Relaxed structures from a DFT study of an O vacancy holding one H in amorphous In2O3

They can include metastable forms and reference structures, such as a clean host or a free molecule. Learned potentials proposed many of the starting structures, and made any amorphous part.

A periodic cell (1 H, 72 In and 107 O atoms, charge -1), relaxed in HSE06:
180
Lattice="13.4333 0 0 0 13.4333 0 0 0 13.4333" pbc="T T T"
In 9.718 9.943 0.001
O 11.997 0.317 0.122
In 13.124 7.981 0.136
In 2.034 10.747 0.129
In 9.906 6.607 0.24
In 7.583 1.08 0.252
O 6.761 2.929 0.348
O 1.083 3.979 0.374
O 5.485 7.432 0.416
O 3.932 4.647 0.741
In 12.564 4.743 0.822
In 12.624 11.799 0.92
O 2.963 12.435 0.861
O 11.166 8.349 1.059
O 0.547 9.616 1.157
In 7.905 4.336 1.337
O 5.997 13.36 1.281
In 2.754 2.889 1.361
In 7.284 8.264 1.439
O 1.135 1.421 1.458
O 3.447 9.688 1.536
O 6.093 10.083 1.479
In 10.589 1.11 1.563
O 12.085 2.811 1.597
In 7.498 11.725 1.71
O 8.409 6.447 1.818
O 0.101 6.5 1.944
O 8.715 9.905 1.912
O 10.935 5.386 1.985
In 4.906 6.159 2.028
O 8.637 0.211 2.074
In 1.984 8.319 2.104
O 11.021 11.701 2.322
O 9.214 2.947 2.386
O 6.312 4.793 2.647
O 0.34 12.232 2.603
In 2.127 13.243 2.595
O 3.598 1.482 2.719
O 3.041 6.651 2.791
In 11.569 7.178 2.789
In 4.736 10.466 3.082
In 13.398 2.155 3.173
O 1.78 3.557 3.151
In 5.32 0.418 3.283
O 6.35 7.618 3.316
O 11.572 0.94 3.423
In 1.332 5.563 3.399
In 10.189 10.054 3.39
In 10.671 3.882 3.558
O 6.395 11.895 3.567
O 6.535 2.102 3.652
In 8.462 1.457 3.817
O 3.661 12.199 3.757
O 9.979 7.976 3.906
In 8.178 6.747 4.049
In 12.216 12.427 3.996
O 1.397 8.785 4.054
O 12.619 3.813 4.262
O 1.256 0.958 4.414
O 11.949 10.416 4.52
In 2.978 2.371 4.587
In 6.051 3.938 4.559
O 12.475 7.003 4.585
O 9.597 5.269 4.759
O 4.68 9.354 4.832
O 4.072 4.133 4.978
O 9.081 10.713 4.974
O 9.718 2.571 5.138
In 13.004 8.891 5.248
O 4.58 0.975 5.296
O 1.376 5.612 5.388
O 6.814 5.702 5.436
In 7.379 11.736 5.399
O 7.968 0.275 5.465
In 5.851 7.744 5.621
In 2.74 8.913 5.587
In 10.822 6.652 5.884
In 3.681 12.477 5.903
O 8 7.993 5.957
O 12.261 13.236 5.991
In 0.086 4.175 6.199
O 1.916 2.922 6.363
In 0.611 0.845 6.538
In 10.879 1.49 6.491
O 6.824 3.089 6.484
In 8.642 4.111 6.512
In 3.106 5.264 6.457
O 3.752 7.293 6.511
O 2.641 10.775 6.502
In 6.383 0.97 6.642
O 5.633 12.213 6.641
In 9.329 9.535 6.695
O 11.212 8.488 6.784
O 0.827 8.684 6.842
O 12.694 2.413 6.985
O 12.258 5.577 7.028
O 2.486 0.234 7.135
O 7.848 10.999 7.336
O 9.51 5.834 7.404
O 5.963 7.92 7.793
In 3.097 2.102 7.877
O 9.952 3.034 7.866
In 1.122 10.67 7.945
O 1.634 5.498 8.025
O 10.407 0.164 8.054
O 5.079 1.648 8.148
In 7.767 6.923 8.086
In 12.148 12.219 8.126
O 3.98 4.325 8.159
In 0.382 7.093 8.154
O 10.534 10.793 8.178
In 6.069 10.906 8.378
O 7.595 0.662 8.533
In 5.837 3.611 8.558
In 11.001 4.816 8.57
In 4.029 7.993 8.641
O 7.405 4.838 8.687
O 9.034 8.495 8.662
O 0.171 0.415 8.766
In 9.002 12.043 8.829
O 1.947 8.273 9.138
In 11.06 8.746 9.056
O 4.409 9.983 9.051
In 9.367 1.575 9.382
O 12.149 6.927 9.401
O 2.001 2.733 9.492
O 12.764 4.132 9.503
H 12.63 9.636 9.463
In 13.087 2.167 9.69
In 2.549 4.899 9.761
O 1.819 11.289 9.829
O 5.529 12.356 9.816
In 6.106 0.901 10.008
O 7.691 10.703 9.983
O 7.574 6.943 10.338
O 12.179 12.273 10.442
O 5.204 2.678 10.54
O 10.287 4.995 10.546
O 3.929 6.884 10.479
O 11.159 1.684 10.635
In 3.768 11.322 10.573
O 9.076 13.092 10.639
O 8.434 2.843 10.759
In 8.124 4.93 10.781
In 8.291 8.836 10.785
In 0.872 12.856 10.77
In 12.479 5.521 11.037
O 1.178 5.957 11.117
O 10.344 9.297 11.122
In 1.961 8.071 11.208
In 2.846 2 11.256
In 12.302 10.372 11.291
O 3.111 13.343 11.274
O 0.717 1.441 11.501
O 3.228 4.131 11.578
In 5.753 7.016 11.575
In 6.987 11.817 11.571
O 0.039 8.763 11.724
O 6.228 9.012 11.684
In 10.784 13.276 11.81
O 6.352 5.12 11.923
In 10.195 3.174 11.959
O 3.082 9.706 12.036
O 6.431 0.395 12.051
O 12.185 3.652 12.432
O 5.042 11.45 12.382
In 5.188 3.563 12.554
O 0.465 11.68 12.57
O 11.96 6.331 12.893
O 11.195 11.229 12.889
O 9.113 4.767 13.023
In 2.304 5.42 12.956
O 8.613 8.189 13.042
O 9.598 1.412 13.122
O 3.82 1.945 13.156
O 8.248 11.535 13.179
In 4.465 13.331 13.172
In 13.296 1.995 13.318
In 4.884 9.511 13.256
O 1.904 7.395 13.395

A periodic cell (72 In and 108 O atoms), relaxed in r2SCAN:
180
Lattice="13.4333 0 0 0 13.4333 0 0 0 13.4333" pbc="T T T"
In 13.087 8.067 0.078
In 9.744 10.025 0.129
O 11.992 0.327 0.198
In 9.908 6.667 0.218
In 2.044 10.774 0.157
In 7.582 1.096 0.289
O 6.764 2.959 0.396
O 1.081 3.992 0.423
O 5.501 7.44 0.469
O 3.95 4.678 0.803
In 12.562 4.78 0.841
O 2.979 12.447 0.926
In 12.628 11.783 0.956
O 11.151 8.415 1.075
O 0.501 9.668 1.152
O 5.997 13.398 1.34
In 2.75 2.915 1.421
In 7.928 4.369 1.362
O 1.121 1.433 1.505
In 7.253 8.306 1.482
O 6.068 10.113 1.519
In 10.586 1.099 1.639
O 3.414 9.678 1.554
O 12.055 2.84 1.673
O 8.409 6.536 1.796
In 7.476 11.758 1.769
O 0.108 6.551 1.941
O 10.914 5.423 1.982
O 8.676 9.902 1.973
O 8.637 0.216 2.13
In 4.896 6.167 2.111
In 1.934 8.294 2.098
O 10.988 11.717 2.338
O 9.206 2.945 2.407
In 2.103 13.25 2.65
O 6.401 4.871 2.74
O 0.319 12.232 2.657
O 3.581 1.487 2.767
In 11.58 7.216 2.788
O 3.012 6.655 2.859
In 4.673 10.498 3.1
In 13.401 2.178 3.227
O 1.762 3.58 3.215
In 5.299 0.427 3.349
O 6.316 7.639 3.393
In 10.184 10.06 3.428
In 1.251 5.593 3.48
O 11.564 0.955 3.552
In 10.684 3.884 3.558
O 6.338 11.907 3.601
O 6.519 2.118 3.682
O 3.599 12.197 3.834
In 8.447 1.459 3.874
O 9.989 7.97 3.955
O 1.39 8.824 4.046
In 8.161 6.719 4.05
In 12.208 12.431 4.069
O 12.635 3.866 4.306
O 1.23 0.953 4.478
In 2.976 2.373 4.635
In 6.066 3.935 4.62
O 12.523 6.981 4.573
O 11.943 10.423 4.552
O 9.592 5.27 4.747
O 4.665 9.431 4.897
O 4.075 4.157 4.966
O 9.049 10.754 4.973
O 9.708 2.592 5.169
In 13.025 8.896 5.258
O 4.551 0.97 5.359
In 7.3 11.711 5.435
O 7.941 0.253 5.513
O 1.379 5.662 5.476
O 6.856 5.685 5.541
In 5.87 7.814 5.629
In 2.738 8.894 5.586
In 10.824 6.671 5.855
O 8.003 8.003 5.959
In 3.622 12.432 5.987
In 0.105 4.155 6.25
O 12.293 13.102 6.159
O 1.924 2.945 6.404
In 10.852 1.498 6.525
In 8.596 4.159 6.534
In 3.144 5.252 6.483
O 2.45 10.762 6.54
In 0.606 0.807 6.593
O 6.8 3.059 6.558
O 3.847 7.288 6.555
In 6.344 0.931 6.694
O 11.269 8.531 6.725
In 9.33 9.576 6.685
O 5.569 12.161 6.705
O 0.884 8.575 6.822
O 12.269 5.593 7.04
O 12.686 2.391 7.05
O 2.483 0.238 7.217
O 7.783 10.953 7.345
O 9.533 5.874 7.394
In 3.102 2.117 7.924
O 9.918 3.067 7.892
O 6.041 8.216 7.858
O 10.335 0.235 8.107
O 1.679 5.464 8.059
In 0.343 6.977 8.062
In 7.796 6.99 8.076
O 10.429 10.897 8.115
O 5.066 1.612 8.223
O 4.014 4.313 8.2
In 1.505 10.159 8.319
In 12.008 12.285 8.348
In 6.03 10.685 8.399
O 7.566 0.63 8.575
In 5.878 3.587 8.62
In 10.975 4.828 8.578
O 9.131 8.507 8.619
O 7.405 4.905 8.683
In 4.102 7.942 8.673
O 0.134 0.344 8.778
In 8.858 12.111 8.815
In 11.217 8.888 8.913
O 12.905 10.316 8.941
O 4.186 10.005 8.997
O 1.973 8.233 9.145
In 9.322 1.617 9.43
O 12.201 7.039 9.401
O 1.963 2.742 9.524
O 12.769 4.172 9.492
In 13.063 2.178 9.694
In 2.581 4.908 9.807
O 5.587 12.253 9.838
O 1.887 11.404 9.899
O 7.719 10.654 10.01
In 6.041 0.845 10.054
O 7.609 7.013 10.337
O 3.95 6.878 10.502
O 5.195 2.678 10.59
O 10.305 5.056 10.567
O 12.143 12.44 10.556
O 11.136 1.735 10.658
In 8.502 8.852 10.742
In 3.818 11.36 10.651
O 9.017 13.103 10.685
O 8.404 2.897 10.797
In 8.137 4.991 10.786
In 0.893 12.928 10.824
O 10.583 9.347 10.917
In 12.485 5.587 11.023
O 1.195 5.974 11.153
In 2.002 8.052 11.246
In 12.405 10.477 11.233
In 2.858 2.047 11.303
O 3.168 13.401 11.319
O 0.71 1.493 11.528
O 3.245 4.163 11.633
In 5.808 7.078 11.614
O 0.075 8.807 11.643
In 7.011 11.784 11.61
O 6.187 9.081 11.695
O 6.358 5.158 11.923
In 10.71 13.307 11.899
In 10.194 3.214 11.991
O 3.081 9.725 12.045
O 6.42 0.392 12.092
O 12.19 3.685 12.466
O 5.048 11.479 12.461
In 5.204 3.597 12.595
O 0.487 11.722 12.582
O 11.962 6.385 12.891
O 8.699 8.299 12.941
O 11.221 11.23 12.89
O 9.107 4.814 13.032
In 2.307 5.443 13.021
O 9.6 1.438 13.162
O 3.82 1.988 13.22
O 8.282 11.614 13.247
In 4.473 13.375 13.232
In 4.867 9.518 13.291
In 13.279 2.013 13.362
O 1.895 7.436 13.416

A periodic cell (1 H, 72 In and 107 O atoms, charge +1), relaxed in r2SCAN:
180
Lattice="13.4333 0 0 0 13.4333 0 0 0 13.4333" pbc="T T T"
In 13.086 8.018 0.002
O 11.94 0.448 0.099
O 6.805 3.06 0.239
In 9.902 6.739 0.241
In 1.924 10.822 0.321
In 7.56 1.146 0.356
O 1.044 3.988 0.393
O 5.535 7.387 0.426
In 9.81 10.183 0.401
O 3.937 4.675 0.714
In 12.529 4.788 0.858
In 12.513 12 0.934
O 3.059 12.438 0.903
O 11.164 8.38 1.055
O 0.485 9.511 1.137
In 7.936 4.418 1.33
O 6.005 13.396 1.316
O 1.114 1.437 1.449
In 2.734 2.908 1.393
O 6.027 10.142 1.445
In 7.239 8.348 1.468
O 3.388 9.638 1.56
In 10.564 1.168 1.675
O 11.991 2.879 1.759
O 8.395 6.537 1.784
In 7.47 11.789 1.814
O 0.109 6.496 1.947
O 10.908 5.488 2.006
O 10.84 11.304 1.952
In 4.867 6.206 2.077
In 1.911 8.223 2.063
O 8.543 9.898 2.146
O 8.649 0.295 2.164
O 9.158 3.06 2.385
O 0.559 11.97 2.374
O 6.329 4.873 2.628
In 2.146 13.274 2.582
O 3.591 1.486 2.758
In 11.633 7.287 2.796
O 2.998 6.611 2.854
In 4.685 10.497 3.047
O 11.993 0.48 3.14
In 13.4 2.137 3.205
O 1.833 3.564 3.198
In 5.306 0.392 3.345
O 6.426 2.126 3.389
O 6.336 7.614 3.354
In 10.73 3.939 3.548
In 1.201 5.534 3.484
In 10.136 10.091 3.508
O 6.344 11.892 3.623
O 3.651 12.232 3.78
In 8.354 1.619 3.934
In 8.185 6.724 4.026
O 9.992 7.955 3.997
O 1.362 8.774 4.025
In 12.859 12.306 4.224
O 12.752 3.886 4.309
O 1.256 0.932 4.437
In 6.073 3.941 4.461
O 11.933 10.44 4.467
In 3.005 2.376 4.614
O 12.536 7.053 4.608
O 10.19 2.231 4.726
O 9.581 5.235 4.827
O 4.705 9.369 4.781
O 9.051 10.795 5.07
O 4.163 4.051 5.196
In 13.046 8.98 5.268
H 0.785 11.777 5.301
O 4.588 0.98 5.446
In 2.797 8.794 5.443
O 7.848 0.283 5.472
O 1.478 5.655 5.454
O 6.806 5.713 5.495
In 7.289 11.752 5.501
In 5.886 7.807 5.601
O 7.352 2.93 5.817
In 10.815 6.696 5.845
In 3.691 12.374 5.909
O 7.989 8.004 6.011
O 12.257 13.269 6.226
In 0.2 4.154 6.303
O 1.949 2.769 6.424
In 10.878 1.554 6.496
In 3.216 5.303 6.541
O 3.88 7.314 6.514
O 2.735 10.608 6.46
In 0.672 0.82 6.581
In 6.426 1.206 6.679
In 8.393 4.44 6.672
In 9.315 9.57 6.712
O 5.564 12.026 6.73
O 11.231 8.543 6.799
O 0.826 8.71 6.907
O 12.264 5.592 6.984
O 2.512 0.041 7.241
O 12.715 2.436 7.19
O 7.854 10.993 7.438
O 9.552 6.006 7.512
O 9.863 3.109 7.749
In 3.242 1.864 7.821
O 1.488 5.256 7.903
O 6.011 8.264 7.929
O 10.215 0.232 8.048
In 0.353 6.976 7.986
O 5.212 2.285 8.079
In 7.759 7.089 8.164
In 2.031 10.022 8.261
O 10.726 10.825 8.291
In 11.973 12.507 8.262
In 5.986 10.685 8.416
O 7.488 0.751 8.511
In 11.037 4.763 8.493
O 7.296 4.946 8.582
O 4.065 5.308 8.576
O 9.004 8.648 8.699
O 0.202 0.329 8.773
In 4.175 7.659 8.776
In 8.968 11.993 8.895
In 11.047 8.679 8.994
O 2.026 8.03 9.102
O 4.119 9.911 9.078
In 9.263 1.662 9.333
In 5.55 4.061 9.327
O 2.099 2.648 9.368
O 12.23 7.01 9.365
O 12.856 4.18 9.513
In 13.051 2.167 9.597
In 2.224 4.789 9.753
O 5.463 12.318 9.765
O 1.643 11.165 9.878
In 6.088 0.875 10.02
O 7.69 10.702 10.085
O 12.165 12.301 10.41
O 10.35 4.985 10.477
O 7.668 7.027 10.455
O 11.105 1.726 10.559
O 8.973 13.161 10.627
O 4.977 2.489 10.683
O 8.368 2.931 10.723
In 8.215 5.026 10.747
In 3.726 11.357 10.662
O 3.949 7.162 10.836
In 0.852 12.873 10.796
In 12.433 5.574 11.02
In 8.425 8.934 10.956
O 10.594 9.244 10.954
O 1.122 5.989 11.117
In 2.818 1.984 11.254
O 6.082 4.985 11.326
In 2.03 8.117 11.257
O 2.989 13.304 11.251
O 0.671 1.511 11.443
In 12.319 10.466 11.389
O 3.136 4.125 11.535
O 0.032 8.789 11.532
In 5.835 7.058 11.705
In 7.015 11.843 11.669
O 6.275 9.079 11.786
In 10.672 13.351 11.832
In 10.148 3.191 11.968
O 6.426 0.441 12.078
O 2.985 9.842 12.118
O 5.05 11.502 12.388
O 12.114 3.675 12.493
In 5.117 3.581 12.617
O 0.401 11.719 12.6
O 11.085 11.407 12.753
O 9.023 4.935 12.907
In 2.277 5.427 12.936
O 11.93 6.363 12.873
O 9.557 1.482 13.148
O 8.736 8.444 13.074
O 3.764 1.946 13.194
In 4.505 13.37 13.211
In 13.29 2.057 13.307
In 4.808 9.558 13.255
O 8.272 11.67 13.31
O 1.863 7.394 13.368

A periodic cell (1 H, 72 In and 107 O atoms, charge +1), relaxed in HSE06:
180
Lattice="13.4333 0 0 0 13.4333 0 0 0 13.4333" pbc="T T T"
In 13.105 7.996 0.018
O 11.924 0.473 0.08
O 6.809 3.035 0.208
In 9.926 6.726 0.267
In 1.895 10.828 0.33
In 7.562 1.12 0.366
O 1.05 3.968 0.37
O 5.553 7.384 0.42
In 9.811 10.197 0.432
O 3.937 4.639 0.676
In 12.541 4.776 0.863
In 12.482 12.052 0.934
O 3.011 12.452 0.905
O 11.196 8.34 1.072
O 0.523 9.468 1.149
In 7.941 4.402 1.298
O 1.108 1.432 1.436
In 2.736 2.873 1.367
O 5.998 13.393 1.355
In 7.249 8.352 1.476
O 6.017 10.13 1.468
O 3.383 9.655 1.581
In 10.552 1.208 1.66
O 11.99 2.879 1.759
O 8.396 6.526 1.768
In 7.452 11.78 1.846
O 10.927 5.476 2.018
In 4.876 6.169 2.011
O 0.124 6.451 1.98
O 10.87 11.249 1.965
In 1.935 8.223 2.072
O 8.652 0.309 2.163
O 8.543 9.901 2.162
O 0.539 11.975 2.349
O 9.154 3.072 2.387
O 6.324 4.857 2.578
In 2.131 13.263 2.601
O 3.587 1.47 2.758
O 3.04 6.611 2.805
In 11.646 7.264 2.812
O 11.985 0.463 3.096
In 4.691 10.506 3.067
In 13.392 2.124 3.186
O 1.84 3.548 3.161
O 6.381 7.607 3.344
In 5.304 0.39 3.38
O 6.409 2.13 3.417
In 1.302 5.521 3.448
In 10.12 10.089 3.543
In 10.725 3.93 3.561
O 6.348 11.896 3.652
O 3.645 12.224 3.795
In 8.338 1.624 3.933
In 8.21 6.725 4.005
O 9.984 7.959 3.987
O 1.38 8.729 4.047
In 12.834 12.3 4.201
O 12.722 3.817 4.325
O 1.255 0.947 4.413
In 6.067 3.977 4.427
O 11.92 10.443 4.497
In 3.004 2.381 4.597
O 12.51 7.09 4.632
O 10.176 2.203 4.716
O 4.683 9.316 4.741
O 9.601 5.256 4.828
O 4.146 4.085 5.129
O 9.003 10.791 5.09
H 0.787 11.819 5.249
In 13.06 8.993 5.265
O 1.493 5.618 5.422
O 7.743 0.337 5.487
O 4.59 0.954 5.456
O 6.811 5.736 5.452
In 2.804 8.795 5.464
In 5.889 7.794 5.555
In 7.277 11.798 5.561
O 7.389 3.009 5.76
In 10.821 6.709 5.862
In 3.682 12.352 5.925
O 7.949 8.018 6.053
O 12.26 13.284 6.224
In 0.19 4.154 6.271
O 1.935 2.769 6.388
In 10.888 1.573 6.49
In 3.227 5.298 6.534
O 3.9 7.309 6.506
O 2.689 10.599 6.47
In 0.665 0.827 6.552
In 6.394 1.388 6.666
In 8.397 4.487 6.671
In 9.275 9.573 6.726
O 5.513 11.824 6.705
O 11.182 8.562 6.795
O 0.791 8.703 6.931
O 12.267 5.59 6.989
O 2.506 0.064 7.216
O 12.721 2.439 7.176
O 9.555 6.023 7.514
O 7.875 11.038 7.511
O 9.869 3.133 7.731
In 3.212 1.885 7.801
O 5.096 2.568 7.862
O 1.497 5.249 7.881
O 10.19 0.241 8.015
In 0.367 6.958 7.99
O 6.005 8.294 8
In 7.752 7.118 8.179
In 2.021 10.004 8.277
O 10.781 10.832 8.311
In 11.962 12.554 8.262
In 5.981 10.632 8.422
O 7.376 1.01 8.509
In 11.035 4.763 8.491
O 7.292 4.994 8.579
O 4.056 5.356 8.592
O 9.022 8.647 8.713
O 0.191 0.341 8.772
In 4.168 7.654 8.791
In 11.07 8.679 8.965
In 9.053 11.895 8.99
O 2.03 8.021 9.114
O 4.094 9.919 9.099
In 9.262 1.674 9.298
In 5.548 4.072 9.298
O 2.097 2.648 9.364
O 12.26 7.032 9.364
O 12.836 4.176 9.519
In 13.055 2.172 9.602
In 2.231 4.776 9.73
O 5.536 12.238 9.832
O 1.627 11.164 9.871
In 6.197 0.788 10.14
O 7.789 10.67 10.187
O 12.162 12.305 10.415
O 11.114 1.738 10.542
O 10.354 5.023 10.466
O 7.677 7.043 10.499
O 5.022 2.432 10.612
O 8.992 13.235 10.555
O 8.419 2.959 10.713
In 8.218 5.034 10.749
In 3.699 11.342 10.674
In 0.841 12.869 10.788
O 3.976 7.212 10.858
O 10.649 9.243 10.92
In 12.435 5.585 11.009
In 8.517 8.902 10.984
O 1.138 5.962 11.095
In 2.842 1.956 11.219
O 2.969 13.29 11.204
O 6.08 4.994 11.308
In 2.025 8.105 11.272
O 0.685 1.507 11.436
In 12.319 10.479 11.417
O 3.162 4.096 11.5
O 0.044 8.808 11.575
In 5.853 7.097 11.702
In 6.909 11.644 11.76
In 10.668 13.377 11.807
O 6.284 9.134 11.87
In 10.159 3.193 11.953
O 6.447 0.33 12.143
O 2.954 9.827 12.143
O 4.95 11.489 12.443
O 12.107 3.665 12.505
In 5.129 3.562 12.571
O 0.376 11.724 12.612
O 11.05 11.43 12.75
O 9.037 4.941 12.906
In 2.281 5.387 12.903
O 11.957 6.345 12.876
O 9.547 1.487 13.14
O 8.791 8.448 13.088
O 3.782 1.927 13.159
In 13.297 2.055 13.289
In 4.761 9.535 13.299
O 8.236 11.638 13.346
In 4.5 13.361 13.271
O 1.866 7.343 13.362

A periodic cell (1 H, 72 In and 107 O atoms, charge +1), relaxed in r2SCAN:
180
Lattice="13.4333 0 0 0 13.4333 0 0 0 13.4333" pbc="T T T"
In 13.1 8.038 0.064
O 11.999 0.33 0.176
In 9.886 6.688 0.179
In 9.718 10.034 0.181
In 2.064 10.737 0.204
In 7.571 1.15 0.342
O 6.824 3.062 0.269
O 5.534 7.364 0.323
O 1.066 4.008 0.385
O 3.955 4.689 0.709
In 12.547 4.787 0.836
O 3.026 12.404 0.933
O 11.137 8.418 1.042
In 12.624 11.791 0.987
O 0.5 9.621 1.157
O 6 13.385 1.312
In 2.729 2.907 1.37
In 7.975 4.395 1.366
In 7.258 8.307 1.431
O 6.075 10.111 1.445
O 1.121 1.415 1.462
O 3.45 9.625 1.54
In 10.574 1.12 1.636
O 12.055 2.858 1.656
O 8.429 6.531 1.78
In 7.483 11.778 1.764
O 0.078 6.54 1.921
O 10.889 5.4 1.978
In 4.904 6.207 2.047
O 8.659 9.916 2.013
O 8.633 0.265 2.137
In 1.94 8.273 2.078
O 11.004 11.667 2.345
O 9.208 2.983 2.415
In 2.139 13.245 2.619
O 3.598 1.49 2.727
O 6.383 4.886 2.654
O 0.381 12.167 2.659
O 3.007 6.62 2.784
In 11.535 7.208 2.758
In 4.71 10.476 3.072
In 13.419 2.184 3.173
O 1.779 3.589 3.157
In 5.297 0.398 3.339
O 6.284 7.665 3.27
In 1.246 5.588 3.439
O 11.666 0.908 3.454
O 6.456 2.119 3.452
In 10.165 10.058 3.462
In 10.713 3.887 3.592
O 6.36 11.88 3.595
O 3.658 12.222 3.834
In 8.383 1.566 3.914
In 8.106 6.739 4.041
O 9.968 7.962 3.955
O 1.379 8.809 4.018
In 12.249 12.407 4.036
O 1.316 0.97 4.379
O 12.672 3.807 4.362
In 6.071 3.961 4.507
O 12.481 6.956 4.548
In 3.034 2.434 4.554
O 11.895 10.446 4.642
O 9.528 5.248 4.76
O 4.666 9.419 4.872
O 4.101 4.174 5.014
O 9.061 10.754 5.018
O 9.877 2.526 5.123
In 12.996 8.871 5.183
O 4.533 1.027 5.426
O 1.415 5.657 5.42
In 7.325 11.74 5.444
O 7.944 0.264 5.474
O 6.689 5.789 5.457
In 5.815 7.793 5.639
In 2.716 8.964 5.564
In 10.779 6.644 5.836
O 7.984 7.993 5.944
O 7.104 2.951 6.027
In 3.663 12.482 6.003
O 12.407 13.197 6.076
In 0.167 4.193 6.301
In 0.71 0.951 6.385
O 1.947 2.888 6.353
In 10.957 1.455 6.517
In 3.171 5.331 6.477
O 2.517 10.813 6.537
In 8.644 4.109 6.587
O 3.743 7.361 6.561
In 6.435 1.046 6.707
In 9.295 9.523 6.689
O 5.62 12.243 6.721
O 11.203 8.46 6.787
O 0.818 8.643 6.77
O 12.254 5.595 7.01
O 12.784 2.374 7.212
O 2.456 0.266 7.326
O 9.533 5.838 7.44
O 7.868 11.005 7.375
In 3.286 2.186 7.827
O 5.979 8.05 7.842
O 10.012 3.001 7.875
O 1.538 5.432 7.946
In 7.722 6.902 8.046
In 0.329 7.065 8.036
O 10.522 0.101 8.085
In 12.213 12.102 8.132
O 5.291 1.934 8.225
In 1.247 10.365 8.169
O 3.912 4.403 8.286
O 10.602 10.703 8.254
In 6.087 10.88 8.428
H 1.29 0.173 8.536
O 7.683 0.6 8.529
In 11.059 4.77 8.544
O 7.368 4.79 8.584
In 4.033 8.05 8.655
O 8.94 8.495 8.65
O 0.365 0.255 8.905
In 9.043 12.032 8.851
In 10.975 8.654 8.997
O 4.311 10.073 9.006
O 1.876 8.381 9.077
In 5.641 3.919 9.271
In 9.424 1.553 9.383
O 1.982 2.614 9.424
O 12.187 7.011 9.396
O 12.886 4.187 9.513
In 13.143 2.173 9.652
In 2.255 4.779 9.746
O 5.558 12.392 9.837
O 1.808 11.313 9.932
In 6.21 0.925 10.018
O 7.735 10.728 10.033
O 7.617 6.925 10.388
O 10.352 4.978 10.512
O 3.862 7.019 10.51
O 12.2 12.272 10.463
O 11.221 1.699 10.617
In 3.799 11.368 10.617
O 4.998 2.471 10.727
O 8.416 2.844 10.718
In 8.204 4.951 10.725
O 9.097 13.11 10.669
In 8.308 8.856 10.811
In 12.454 5.565 11.043
O 10.482 9.255 10.977
In 0.894 12.831 11.002
O 1.133 6.021 11.105
In 1.984 8.113 11.181
In 2.855 1.977 11.269
O 6.06 4.932 11.282
In 12.259 10.414 11.354
O 3.069 13.309 11.392
O 0.698 1.471 11.518
O 3.127 4.13 11.543
In 5.734 6.998 11.524
O 0.006 8.791 11.587
O 6.199 9.011 11.604
In 7.045 11.878 11.615
In 10.776 13.302 11.874
In 10.183 3.174 11.971
O 3.079 9.745 12.049
O 6.476 0.449 12.09
O 5.091 11.472 12.401
O 12.156 3.693 12.455
In 5.133 3.576 12.628
O 0.446 11.644 12.676
O 9.026 4.868 12.917
In 2.285 5.453 12.942
O 11.925 6.386 12.885
O 11.165 11.271 12.917
O 8.638 8.324 12.988
O 9.603 1.459 13.151
O 3.792 1.954 13.219
In 4.898 9.507 13.215
In 4.49 13.348 13.21
In 13.272 2.034 13.34
O 8.29 11.612 13.252
O 1.859 7.437 13.362
